Relaxed crystal structures

Ba3P2S8 (P-3m1), relaxed in r2SCAN+rVV10:
{"group": "P-3m1", "cell": {"a": 6.624, "c": 8.668}, "sites": [["Ba", "1a", 0, 0, 0], ["Ba", "2d", "1/3", "2/3", 0.3688], ["P", "2d", "1/3", "2/3", 0.7828], ["S", "2d", "1/3", "2/3", 0.0149], ["S", "6i", 0.1689, 0.8311, 0.692]]}

BaLa2S4 (I-42d), relaxed in r2SCAN+rVV10:
{"group": "I-42d", "cell": {"a": 8.939, "c": 8.876}, "sites": [["Ba", "4a", 0, 0, 0], ["La", "8d", 0.3731, 0.25, 0.125], ["S", "16e", 0.0774, 0.3307, 0.9381]]}

BaS (P63/mmc), relaxed in r2SCAN+rVV10:
{"group": "P6_3/mmc", "cell": {"a": 4.376, "c": 7.742}, "sites": [["S", "2a", 0, 0, 0], ["Ba", "2c", "1/3", "2/3", 0.25]]}

BaSr2S3 (P63/mmc), relaxed in r2SCAN+rVV10:
{"group": "P6_3/mmc", "cell": {"a": 4.297, "c": 21.6}, "sites": [["Ba", "2b", 0, 0, 0.25], ["Sr", "4f", "1/3", "2/3", 0.0797], ["S", "2a", 0, 0, 0], ["S", "4f", "2/3", "1/3", 0.1594]]}

K4BaS3 (P63/mmc), relaxed in r2SCAN+rVV10:
{"group": "P6_3/mmc", "cell": {"a": 4.828, "c": 25.691}, "sites": [["Ba", "2d", "2/3", "1/3", 0.25], ["K", "4f", "1/3", "2/3", 0.0486], ["K", "4e", 0, 0, 0.1284], ["S", "2a", 0, 0, 0], ["S", "4f", "1/3", "2/3", 0.1778]]}

Ra4BaS5 (P63/mmc), relaxed in r2SCAN+rVV10:
{"group": "P6_3/mmc", "cell": {"a": 4.591, "c": 38.385}, "sites": [["Ba", "2d", "2/3", "1/3", 0.25], ["Ra", "4f", "1/3", "2/3", 0.0502], ["Ra", "4e", 0, 0, 0.1507], ["S", "2a", 0, 0, 0], ["S", "4f", "2/3", "1/3", 0.1004], ["S", "4f", "1/3", "2/3", 0.2009]]}
